Relaxed crystal structures

Tb2Pd2Sn (P4/mbm), relaxed in r2SCAN:
{"group": "P4/mbm", "cell": {"a": 7.657, "c": 3.736}, "sites": [["Tb", "4g", 0.1754, 0.6754, 0], ["Pd", "4h", 0.3727, 0.8727, 0.5], ["Sn", "2b", 0, 0, 0.5]]}

Tb2Pd2Pb (P4/mbm), relaxed in r2SCAN:
{"group": "P4/mbm", "cell": {"a": 7.853, "c": 3.632}, "sites": [["Tb", "4g", 0.1733, 0.6733, 0], ["Pd", "4h", 0.3754, 0.8754, 0.5], ["Pb", "2b", 0, 0, 0.5]]}

Mg3Pd2 (P4/mbm), relaxed in r2SCAN:
{"group": "P4/mbm", "cell": {"a": 7.285, "c": 3.302}, "sites": [["Mg", "4g", 0.1511, 0.6511, 0], ["Pd", "4h", 0.3543, 0.8543, 0.5], ["Mg", "2b", 0, 0, 0.5]]}

La2Pd2Bi (P4/mbm), relaxed in r2SCAN:
{"group": "P4/mbm", "cell": {"a": 7.867, "c": 4.122}, "sites": [["La", "4g", 0.1809, 0.6809, 0], ["Pd", "4h", 0.3774, 0.8774, 0.5], ["Bi", "2b", 0, 0, 0.5]]}

MgPd2Al2 (P4/mbm), relaxed in r2SCAN:
{"group": "P4/mbm", "cell": {"a": 7.223, "c": 3.013}, "sites": [["Al", "4g", 0.1465, 0.6465, 0], ["Pd", "4h", 0.3519, 0.8519, 0.5], ["Mg", "2b", 0, 0, 0.5]]}

Pd2ZnAl2 (P4/mbm), relaxed in r2SCAN:
{"group": "P4/mbm", "cell": {"a": 7.033, "c": 3.049}, "sites": [["Al", "4g", 0.1466, 0.6466, 0], ["Pd", "4h", 0.3495, 0.8495, 0.5], ["Zn", "2b", 0, 0, 0.5]]}

Ac2Pd2Pb (P4/mbm), relaxed in r2SCAN:
{"group": "P4/mbm", "cell": {"a": 8.209, "c": 4.103}, "sites": [["Ac", "4g", 0.1785, 0.6785, 0], ["Pd", "4h", 0.3782, 0.8782, 0.5], ["Pb", "2b", 0, 0, 0.5]]}

Mg2Pd2Ag (P4/mbm), relaxed in r2SCAN:
{"group": "P4/mbm", "cell": {"a": 7.484, "c": 2.998}, "sites": [["Mg", "4g", 0.1616, 0.6616, 0], ["Pd", "4h", 0.3644, 0.8644, 0.5], ["Ag", "2b", 0, 0, 0.5]]}

Lu2MgPd2 (P4/mbm), relaxed in r2SCAN:
{"group": "P4/mbm", "cell": {"a": 7.608, "c": 3.631}, "sites": [["Lu", "4g", 0.1652, 0.6652, 0], ["Pd", "4h", 0.3658, 0.8658, 0.5], ["Mg", "2b", 0, 0, 0.5]]}
